Relaxed structures: amorphous Sc0.8Ti0.2O1.6 on 4H-SiC

The learned potential PET-MAD made the insulator by melting and quenching. DFT then relaxed each cell, the stacks only partly.

A periodic stack with two interfaces, and hydrogen caps where the channel is cut (C120H24O76Sc32Si120Ti8), relaxed in r2SCAN:
380
Lattice="9.2284 5.328 0 -9.2284 5.328 0 0 0 46.135" pbc="T T T"
Si 1.518 2.63 0.028
Si 4.588 2.662 0.001
Si -0.016 5.331 0.009
Si 3.07 5.335 0.017
Si 6.171 5.315 -0.001
Si 0.017 10.643 0.019
Si -1.538 8.014 0.073
C -0.019 1.762 0.621
C -4.606 4.411 0.579
C -1.544 4.435 0.62
C 1.53 4.429 0.608
C 4.619 4.439 0.6
C -6.161 7.087 0.636
C -3.089 7.104 0.6
C 0 7.102 0.641
C 3.08 7.098 0.632
C 6.146 7.091 0.6
C 1.54 9.745 0.603
C 7.698 4.455 0.661
Si -0.005 1.772 2.516
Si -4.611 4.43 2.486
Si -1.542 4.439 2.509
Si 1.536 4.438 2.509
Si 4.617 4.44 2.508
Si 7.693 4.446 2.533
Si -6.152 7.099 2.514
Si -3.081 7.101 2.507
Si 0.003 7.103 2.521
Si 3.079 7.105 2.513
Si 6.149 7.102 2.502
Si 1.539 9.762 2.505
C -1.538 0.888 3.142
C 1.538 0.888 3.142
C -6.152 3.552 3.142
C -3.076 3.552 3.142
C 0 3.552 3.142
C 3.076 3.552 3.142
C 6.152 3.552 3.142
C -4.614 6.216 3.142
C -1.538 6.216 3.142
C 1.538 6.216 3.142
C 4.614 6.216 3.142
C 0 8.88 3.142
Si -1.538 0.888 5.036
Si 1.538 0.888 5.036
Si -6.152 3.552 5.036
Si -3.076 3.552 5.036
Si 0 3.552 5.036
Si 3.076 3.552 5.036
Si 6.152 3.552 5.036
Si -4.614 6.216 5.036
Si -1.538 6.216 5.036
Si 1.538 6.216 5.036
Si 4.614 6.216 5.036
Si 0 8.88 5.036
C -3.076 1.776 5.666
C 0 1.776 5.666
C 3.076 1.776 5.666
C -7.69 4.44 5.666
C -4.614 4.44 5.666
C -1.538 4.44 5.666
C 1.538 4.44 5.666
C 4.614 4.44 5.666
C 7.69 4.44 5.666
C -3.076 7.104 5.666
C 0 7.104 5.666
C 3.076 7.104 5.666
Si -3.076 1.776 7.554
Si 0 1.776 7.554
Si 3.076 1.776 7.554
Si -7.69 4.44 7.554
Si -4.614 4.44 7.554
Si -1.538 4.44 7.554
Si 1.538 4.44 7.554
Si 4.614 4.44 7.554
Si 7.69 4.44 7.554
Si -3.076 7.104 7.554
Si 0 7.104 7.554
Si 3.076 7.104 7.554
C 0 0 8.178
C -4.614 2.664 8.178
C -1.538 2.664 8.178
C 1.538 2.664 8.178
C 4.614 2.664 8.178
C -6.152 5.328 8.178
C -3.076 5.328 8.178
C 0 5.328 8.178
C 3.076 5.328 8.178
C 6.152 5.328 8.178
C -1.538 7.992 8.178
C 1.538 7.992 8.178
Si 0 0 10.071
Si -4.614 2.664 10.071
Si -1.538 2.664 10.071
Si 1.538 2.664 10.071
Si 4.614 2.664 10.071
Si -6.152 5.328 10.071
Si -3.076 5.328 10.071
Si 0 5.328 10.071
Si 3.076 5.328 10.071
Si 6.152 5.328 10.071
Si -1.538 7.992 10.071
Si 1.538 7.992 10.071
C -3.076 1.776 10.702
C 0 1.776 10.702
C 3.076 1.776 10.702
C -7.69 4.44 10.702
C -4.614 4.44 10.702
C -1.538 4.44 10.702
C 1.538 4.44 10.702
C 4.614 4.44 10.702
C 7.69 4.44 10.702
C -3.076 7.104 10.702
C 0 7.104 10.702
C 3.076 7.104 10.702
H -3.076 1.776 11.772
H 0 1.776 11.772
H 3.076 1.776 11.772
H -7.69 4.44 11.772
H -4.614 4.44 11.772
H -1.538 4.44 11.772
H 1.538 4.44 11.772
H 4.614 4.44 11.772
H 7.69 4.44 11.772
H -3.076 7.104 11.772
H 0 7.104 11.772
H 3.076 7.104 11.772
H -3.076 1.776 15.632
H 0 1.776 15.632
H 3.076 1.776 15.632
H -7.69 4.44 15.632
H -4.614 4.44 15.632
H -1.538 4.44 15.632
H 1.538 4.44 15.632
H 4.614 4.44 15.632
H 7.69 4.44 15.632
H -3.076 7.104 15.632
H 0 7.104 15.632
H 3.076 7.104 15.632
C -3.076 1.776 16.702
C 0 1.776 16.702
C 3.076 1.776 16.702
C -7.69 4.44 16.702
C -4.614 4.44 16.702
C -1.538 4.44 16.702
C 1.538 4.44 16.702
C 4.614 4.44 16.702
C 7.69 4.44 16.702
C -3.076 7.104 16.702
C 0 7.104 16.702
C 3.076 7.104 16.702
Si 0 0 17.333
Si -4.614 2.664 17.333
Si -1.538 2.664 17.333
Si 1.538 2.664 17.333
Si 4.614 2.664 17.333
Si -6.152 5.328 17.333
Si -3.076 5.328 17.333
Si 0 5.328 17.333
Si 3.076 5.328 17.333
Si 6.152 5.328 17.333
Si -1.538 7.992 17.333
Si 1.538 7.992 17.333
C 0 0 19.227
C -4.614 2.664 19.227
C -1.538 2.664 19.227
C 1.538 2.664 19.227
C 4.614 2.664 19.227
C -6.152 5.328 19.227
C -3.076 5.328 19.227
C 0 5.328 19.227
C 3.076 5.328 19.227
C 6.152 5.328 19.227
C -1.538 7.992 19.227
C 1.538 7.992 19.227
Si -3.076 1.776 19.85
Si 0 1.776 19.85
Si 3.076 1.776 19.85
Si -7.69 4.44 19.85
Si -4.614 4.44 19.85
Si -1.538 4.44 19.85
Si 1.538 4.44 19.85
Si 4.614 4.44 19.85
Si 7.69 4.44 19.85
Si -3.076 7.104 19.85
Si 0 7.104 19.85
Si 3.076 7.104 19.85
C -3.076 1.776 21.738
C 0 1.776 21.738
C 3.076 1.776 21.738
C -7.69 4.44 21.738
C -4.614 4.44 21.738
C -1.538 4.44 21.738
C 1.538 4.44 21.738
C 4.614 4.44 21.738
C 7.69 4.44 21.738
C -3.076 7.104 21.738
C 0 7.104 21.738
C 3.076 7.104 21.738
Si -1.538 0.888 22.369
Si 1.538 0.888 22.369
Si -6.152 3.552 22.369
Si -3.076 3.552 22.369
Si 0 3.552 22.369
Si 3.076 3.552 22.369
Si 6.152 3.552 22.369
Si -4.614 6.216 22.369
Si -1.538 6.216 22.369
Si 1.538 6.216 22.369
Si 4.614 6.216 22.369
Si 0 8.88 22.369
C -1.538 0.888 24.262
C 1.538 0.888 24.262
C -6.152 3.552 24.262
C -3.076 3.552 24.262
C 0 3.552 24.262
C 3.076 3.552 24.262
C 6.152 3.552 24.262
C -4.614 6.216 24.262
C -1.538 6.216 24.262
C 1.538 6.216 24.262
C 4.614 6.216 24.262
C 0 8.88 24.262
Si -3.075 1.777 24.888
Si -0.002 1.777 24.901
Si -7.69 4.442 24.901
Si -4.615 4.438 24.899
Si -1.534 4.443 24.886
Si 1.54 4.437 24.894
Si 4.613 4.439 24.88
Si 7.69 4.442 24.904
Si -6.154 7.1 24.889
Si -3.075 7.1 24.899
Si 0.004 7.11 24.902
Si 3.08 7.105 24.892
C -3.069 1.784 26.773
C -0.006 1.783 26.802
C -4.611 4.438 26.806
C 1.547 4.438 26.788
C 4.611 4.442 26.761
C 7.682 4.45 26.803
C -7.687 4.454 26.799
C -1.522 4.452 26.764
C -6.155 7.099 26.774
C -3.075 7.098 26.8
C 0.016 7.127 26.789
C 3.093 7.111 26.786
Si -4.593 2.658 27.417
Si -1.54 2.686 27.396
Si 1.535 2.66 27.405
Si 4.609 2.672 27.373
Si -6.15 5.334 27.418
Si -3.047 5.311 27.398
Si 0.009 5.345 27.405
Si 3.084 5.335 27.376
Si 6.138 5.337 27.389
Si 9.216 5.331 27.437
Si -1.533 7.999 27.427
Si 1.561 8.013 27.418
O 4.508 2.666 29.017
O -1.644 2.809 29.031
O 0.078 5.392 29.015
O 5.951 5.407 29.017
O -1.561 8 29.036
O 0.037 0.039 29.064
O -4.549 2.637 29.101
O 1.6 2.6 29.065
O -3.068 5.208 29.055
O -6.127 5.341 29.11
O 3.103 5.357 29.055
O 1.721 8.026 29.067
Sc 2.982 3.619 30.237
Sc 1.251 6.34 30.202
Sc -4.4 6.359 30.196
Sc 1.248 0.907 30.271
Ti -2.727 3.557 30.303
Ti 4.833 6.107 30.294
Sc -6.056 3.586 30.406
Sc -1.486 8.261 30.927
O -4.295 4.496 31.188
O 3.221 7.004 31.157
O 6.147 7.101 31.191
O 3.242 1.913 31.278
O 4.572 4.577 31.312
O 1.639 4.701 31.523
O -3.089 7.184 31.64
O 0.213 7.433 31.58
O -1.665 4.129 31.652
O -7.31 4.721 31.651
O 0.244 1.745 31.895
O -1.098 9.808 32.147
Sc -1.616 1.019 32.451
Sc 0.333 3.59 32.785
Sc -3.001 5.295 32.843
Sc 4.874 3.04 32.92
Sc 2.656 5.954 32.872
Sc -6.734 6.276 33.018
Sc 0.703 8.819 32.987
O -4.731 6.41 33.561
O 1.965 2.708 33.733
O 2.214 7.651 33.774
O 3.889 4.774 33.912
O -3.849 3.906 34.219
O -1.674 5.828 34.21
O 6.583 6.382 34.152
O -0.998 3.116 34.316
O 1.161 5.253 34.378
O -3.169 8.735 34.467
O -6.757 5.142 34.622
O -0.211 8.339 34.717
Ti -2.748 2.719 35.158
Ti -5.021 5.107 35.186
Sc 2.454 3.87 35.26
Sc 5.306 5.132 35.284
Sc -1.969 7.358 35.321
Sc 1.236 7.15 35.445
Sc -0.516 4.59 35.745
O -3.838 6.259 36.128
O 5.41 6.939 36.307
O -2.189 3.853 36.555
O 3.881 4.431 36.579
O 1.155 3.99 36.75
O -5.168 4.066 36.712
O -0.48 6.557 36.679
O 2.181 6.886 37.254
Sc -3.68 4.998 37.74
Sc 4.167 7.56 37.764
Sc 2.531 4.82 38.088
Ti 0.203 7.01 38.485
O -3.879 3.34 38.957
O 4.045 5.975 39.152
O -1.443 7.093 39.227
O 0.835 5.498 39.257
O -4.605 5.884 39.284
O 1.025 8.451 39.341
O 3.001 3.665 39.72
Sc -5.301 7.338 40.45
Sc -4.154 4.241 40.693
Ti 4.222 4.99 40.654
O 5.362 3.5 40.829
Sc -2.229 7.394 41.011
Ti 1.557 8.894 41.046
Sc 0.819 5.087 41.208
O -5.883 3.549 41.376
O -8.149 5.157 41.658
O -3.799 6.209 41.659
O 2.715 4.99 41.945
O -0.948 5.925 41.965
O 4.788 6.287 41.956
O 1.359 7.204 41.958
O -2.868 3.497 42.085
O 0.306 3.427 42.221
O -1.093 8.642 42.16
O 2.934 1.91 42.262
O -1.362 0.801 42.45
Sc 0.708 1.446 42.808
Sc -3.051 1.811 43.127
Sc 3.109 6.897 43.083
Sc -1.443 4.348 43.196
Sc 2.831 3.571 43.423
Ti 7.807 4.639 43.435
Sc -4.745 6.201 43.442
Sc -0.111 7.2 43.418
O -3.061 5.375 44.44
O 4.584 7.74 44.416
O 1.479 2.577 44.52
O -1.616 2.714 44.486
O 4.456 2.66 44.47
O -6.121 5.303 44.493
O 3.057 5.325 44.506
O 6.319 5.296 44.46
O -0.12 5.421 44.5
O 1.579 7.798 44.479
O 0.01 10.635 44.474
O -1.461 8.197 44.581
Si -1.553 2.663 46.127
Si -6.153 5.301 46.109
Si -3.072 5.321 46.091
Si 1.552 7.96 46.116
Si 4.604 7.952 46.064

A periodic stack with two interfaces, and hydrogen caps where the channel is cut (C120H24O76Sc32Si120Ti8), relaxed in r2SCAN:
380
Lattice="9.2284 5.328 0 -9.2284 5.328 0 0 0 45.6484" pbc="T T T"
Si -1.535 2.641 0.03
Si 1.516 2.625 0.014
Si 4.572 2.642 0.022
Si -3.064 5.305 0.001
Si -0.009 5.308 0.003
Si -1.534 7.944 0.036
Si 1.561 7.932 0.097
C -0.006 1.729 0.614
C -4.605 4.422 0.601
C -1.533 4.418 0.643
C 1.541 4.419 0.557
C 4.604 4.415 0.626
C -6.179 7.078 0.647
C -3.096 7.083 0.608
C 3.109 7.074 0.643
C 6.16 7.062 0.597
C -1.542 9.727 0.619
C 1.55 9.744 0.596
C 0.005 7.067 0.672
Si -0.001 1.764 2.516
Si 3.07 1.771 2.522
Si -7.688 4.44 2.506
Si -4.612 4.438 2.504
Si -1.538 4.437 2.521
Si 1.541 4.437 2.493
Si 4.612 4.438 2.505
Si -3.081 7.101 2.51
Si -0.001 7.095 2.535
Si 3.088 7.095 2.521
Si 6.151 7.093 2.498
Si -1.541 9.761 2.508
C -1.538 0.888 3.142
C 1.538 0.888 3.142
C -6.152 3.552 3.142
C -3.076 3.552 3.142
C 0 3.552 3.142
C 3.076 3.552 3.142
C 6.152 3.552 3.142
C -4.614 6.216 3.142
C -1.538 6.216 3.142
C 1.538 6.216 3.142
C 4.614 6.216 3.142
C 0 8.88 3.142
Si -1.538 0.888 5.036
Si 1.538 0.888 5.036
Si -6.152 3.552 5.036
Si -3.076 3.552 5.036
Si 0 3.552 5.036
Si 3.076 3.552 5.036
Si 6.152 3.552 5.036
Si -4.614 6.216 5.036
Si -1.538 6.216 5.036
Si 1.538 6.216 5.036
Si 4.614 6.216 5.036
Si 0 8.88 5.036
C -3.076 1.776 5.666
C 0 1.776 5.666
C 3.076 1.776 5.666
C -7.69 4.44 5.666
C -4.614 4.44 5.666
C -1.538 4.44 5.666
C 1.538 4.44 5.666
C 4.614 4.44 5.666
C 7.69 4.44 5.666
C -3.076 7.104 5.666
C 0 7.104 5.666
C 3.076 7.104 5.666
Si -3.076 1.776 7.554
Si 0 1.776 7.554
Si 3.076 1.776 7.554
Si -7.69 4.44 7.554
Si -4.614 4.44 7.554
Si -1.538 4.44 7.554
Si 1.538 4.44 7.554
Si 4.614 4.44 7.554
Si 7.69 4.44 7.554
Si -3.076 7.104 7.554
Si 0 7.104 7.554
Si 3.076 7.104 7.554
C 0 0 8.178
C -4.614 2.664 8.178
C -1.538 2.664 8.178
C 1.538 2.664 8.178
C 4.614 2.664 8.178
C -6.152 5.328 8.178
C -3.076 5.328 8.178
C 0 5.328 8.178
C 3.076 5.328 8.178
C 6.152 5.328 8.178
C -1.538 7.992 8.178
C 1.538 7.992 8.178
Si 0 0 10.071
Si -4.614 2.664 10.071
Si -1.538 2.664 10.071
Si 1.538 2.664 10.071
Si 4.614 2.664 10.071
Si -6.152 5.328 10.071
Si -3.076 5.328 10.071
Si 0 5.328 10.071
Si 3.076 5.328 10.071
Si 6.152 5.328 10.071
Si -1.538 7.992 10.071
Si 1.538 7.992 10.071
C -3.076 1.776 10.702
C 0 1.776 10.702
C 3.076 1.776 10.702
C -7.69 4.44 10.702
C -4.614 4.44 10.702
C -1.538 4.44 10.702
C 1.538 4.44 10.702
C 4.614 4.44 10.702
C 7.69 4.44 10.702
C -3.076 7.104 10.702
C 0 7.104 10.702
C 3.076 7.104 10.702
H -3.076 1.776 11.772
H 0 1.776 11.772
H 3.076 1.776 11.772
H -7.69 4.44 11.772
H -4.614 4.44 11.772
H -1.538 4.44 11.772
H 1.538 4.44 11.772
H 4.614 4.44 11.772
H 7.69 4.44 11.772
H -3.076 7.104 11.772
H 0 7.104 11.772
H 3.076 7.104 11.772
H -3.076 1.776 15.632
H 0 1.776 15.632
H 3.076 1.776 15.632
H -7.69 4.44 15.632
H -4.614 4.44 15.632
H -1.538 4.44 15.632
H 1.538 4.44 15.632
H 4.614 4.44 15.632
H 7.69 4.44 15.632
H -3.076 7.104 15.632
H 0 7.104 15.632
H 3.076 7.104 15.632
C -3.076 1.776 16.702
C 0 1.776 16.702
C 3.076 1.776 16.702
C -7.69 4.44 16.702
C -4.614 4.44 16.702
C -1.538 4.44 16.702
C 1.538 4.44 16.702
C 4.614 4.44 16.702
C 7.69 4.44 16.702
C -3.076 7.104 16.702
C 0 7.104 16.702
C 3.076 7.104 16.702
Si 0 0 17.333
Si -4.614 2.664 17.333
Si -1.538 2.664 17.333
Si 1.538 2.664 17.333
Si 4.614 2.664 17.333
Si -6.152 5.328 17.333
Si -3.076 5.328 17.333
Si 0 5.328 17.333
Si 3.076 5.328 17.333
Si 6.152 5.328 17.333
Si -1.538 7.992 17.333
Si 1.538 7.992 17.333
C 0 0 19.227
C -4.614 2.664 19.227
C -1.538 2.664 19.227
C 1.538 2.664 19.227
C 4.614 2.664 19.227
C -6.152 5.328 19.227
C -3.076 5.328 19.227
C 0 5.328 19.227
C 3.076 5.328 19.227
C 6.152 5.328 19.227
C -1.538 7.992 19.227
C 1.538 7.992 19.227
Si -3.076 1.776 19.85
Si 0 1.776 19.85
Si 3.076 1.776 19.85
Si -7.69 4.44 19.85
Si -4.614 4.44 19.85
Si -1.538 4.44 19.85
Si 1.538 4.44 19.85
Si 4.614 4.44 19.85
Si 7.69 4.44 19.85
Si -3.076 7.104 19.85
Si 0 7.104 19.85
Si 3.076 7.104 19.85
C -3.076 1.776 21.738
C 0 1.776 21.738
C 3.076 1.776 21.738
C -7.69 4.44 21.738
C -4.614 4.44 21.738
C -1.538 4.44 21.738
C 1.538 4.44 21.738
C 4.614 4.44 21.738
C 7.69 4.44 21.738
C -3.076 7.104 21.738
C 0 7.104 21.738
C 3.076 7.104 21.738
Si -1.538 0.888 22.369
Si 1.538 0.888 22.369
Si -6.152 3.552 22.369
Si -3.076 3.552 22.369
Si 0 3.552 22.369
Si 3.076 3.552 22.369
Si 6.152 3.552 22.369
Si -4.614 6.216 22.369
Si -1.538 6.216 22.369
Si 1.538 6.216 22.369
Si 4.614 6.216 22.369
Si 0 8.88 22.369
C -1.538 0.888 24.262
C 1.538 0.888 24.262
C -6.152 3.552 24.262
C -3.076 3.552 24.262
C 0 3.552 24.262
C 3.076 3.552 24.262
C 6.152 3.552 24.262
C -4.614 6.216 24.262
C -1.538 6.216 24.262
C 1.538 6.216 24.262
C 4.614 6.216 24.262
C 0 8.88 24.262
Si -3.076 1.783 24.919
Si -0.006 1.785 24.906
Si 3.077 1.78 24.885
Si -7.685 4.438 24.901
Si -4.616 4.446 24.878
Si -1.541 4.44 24.898
Si 1.538 4.447 24.904
Si 4.617 4.442 24.89
Si 7.694 4.441 24.892
Si -3.077 7.108 24.889
Si -0.003 7.102 24.874
Si 3.075 7.108 24.888
C -4.623 4.478 26.749
C -0.017 7.106 26.742
C -0.011 1.816 26.801
C 3.076 1.806 26.76
C -7.675 4.442 26.806
C -1.557 4.462 26.793
C 1.537 4.479 26.804
C 4.629 4.466 26.774
C 7.711 4.459 26.777
C -3.079 7.133 26.79
C 3.071 7.13 26.773
C -3.084 1.813 26.854
Si 0.032 0.037 27.404
Si -4.646 2.73 27.399
Si 1.54 2.698 27.412
Si 4.604 2.7 27.384
Si -0.023 5.343 27.412
Si 6.179 5.345 27.423
Si -6.149 5.372 27.395
Si -3.104 5.352 27.39
Si 3.098 5.358 27.395
Si -1.521 8.005 27.365
Si 1.503 7.971 27.386
Si -1.537 2.712 27.472
O 1.625 2.705 29.011
O -4.836 2.945 29.034
O -9.144 5.361 29.014
O -3.243 5.404 29.038
O -6.048 5.49 29.047
O 3.27 5.452 29.028
O 1.384 7.721 29.02
O -1.47 7.95 29.048
O 4.617 2.744 29.059
O -1.545 2.871 29.139
O 6.277 5.25 29.052
O -0.157 5.401 29.052
Sc -3.066 7.147 30.23
Sc 3.017 7.176 30.181
Sc -1.229 9.892 30.164
Sc 2.833 1.962 30.302
Ti -4.803 4.589 30.282
Sc 4.674 4.6 30.333
Ti 0.015 6.832 30.316
Ti -1.463 3.847 30.673
O 6.373 3.742 31.146
O -3.328 3.929 31.231
O -1.556 6.033 31.194
O -4.66 6.265 31.192
O 0.006 8.469 31.208
O -6.109 3.679 31.265
O 1.467 6.211 31.31
O 4.444 6.348 31.3
O 0.335 3.652 31.378
O 3.592 3.387 31.587
O 1.751 1.066 31.859
O -1.637 2.504 32.066
O 8.629 5.433 32.064
Sc 1.319 9.725 32.146
Sc -3.876 2.292 32.442
Ti 0.201 2.015 32.473
Ti 1.263 4.887 32.713
Sc 6.993 4.454 33.02
Sc -5.006 7.484 33.166
O -0.361 5.285 33.398
Sc -2.299 6.064 33.437
O -3.034 7.935 33.447
O 1.613 3.218 33.467
O 6.065 6.09 33.55
O -4.164 5.63 33.872
O 4.216 8.186 34.057
O 1.465 9.312 34.136
O 0.002 1.657 34.344
O 1.951 5.785 34.265
Sc -2.055 1.583 34.947
O 7.874 4.655 34.862
Sc 2.481 7.628 34.937
O 3.778 2.73 35.076
O -2.045 3.776 35.083
Sc -4.063 4.172 35.253
Sc -8.678 5.329 35.408
Sc 0.066 5.555 35.36
O -1.799 6.483 35.417
Sc 1.759 2.816 35.472
Sc -1.166 8.29 35.928
O 0.683 7.326 36.109
O -3.468 2.289 36.34
O -7.337 6.391 36.406
O 0.395 3.979 36.508
Sc -4.133 7.472 36.468
O -1.076 1.406 36.808
O -4.565 5.455 36.787
O 3.038 7.911 36.943
Sc -1.527 3.323 37.066
O 0.053 9.57 37.114
O -2.649 8.748 37.151
Ti 1.27 8.318 37.821
Sc 7.383 5.175 37.88
Sc -6.102 5.88 37.945
O 3.905 2.459 38.04
Sc 4.854 7.676 37.992
O -2.875 3.683 38.579
O 5.725 6.068 38.748
O -6.968 4.221 38.91
O 0.242 7.443 38.913
O -2.836 6.841 39.578
O 7.932 4.75 39.704
O -5.209 5.899 39.918
Sc -4.581 7.841 39.945
Sc -1.377 8.066 40.027
Sc -3.322 4.945 40.066
Sc 6.274 5.727 40.651
Sc -6.437 4.551 40.857
O 5.905 3.766 41.089
O -4.537 3.711 41.303
O -1.851 1.793 41.664
O 3.488 2.799 41.659
O -2.013 4.836 41.669
O 4.486 6.048 41.666
O 1.897 8.357 41.717
O -0.725 7.327 41.757
O -7.637 6.115 41.871
Sc -3.001 3.283 42.664
Sc 3.253 7.176 42.749
Sc -0.25 1.529 42.806
Sc 4.686 4.297 42.757
Sc 0.31 8.648 42.923
Ti 2.816 1.714 42.969
Ti -1.441 6.057 42.973
O 3.184 5.405 43.945
O 1.429 2.494 43.97
O 4.347 2.637 44.042
O -4.556 2.678 43.987
O -1.47 2.652 44.038
O 6.094 5.095 43.975
O -2.921 5.279 43.999
O -0.122 5.35 43.985
O -6.062 5.47 43.976
O -0.069 10.503 43.964
O -1.411 7.787 44.051
O 1.61 7.811 44.121
Si -6.131 5.317 45.614
Si 3.099 5.316 45.588
Si 6.144 5.26 45.579
Si 4.636 7.97 45.642
Si -0.018 10.592 45.642
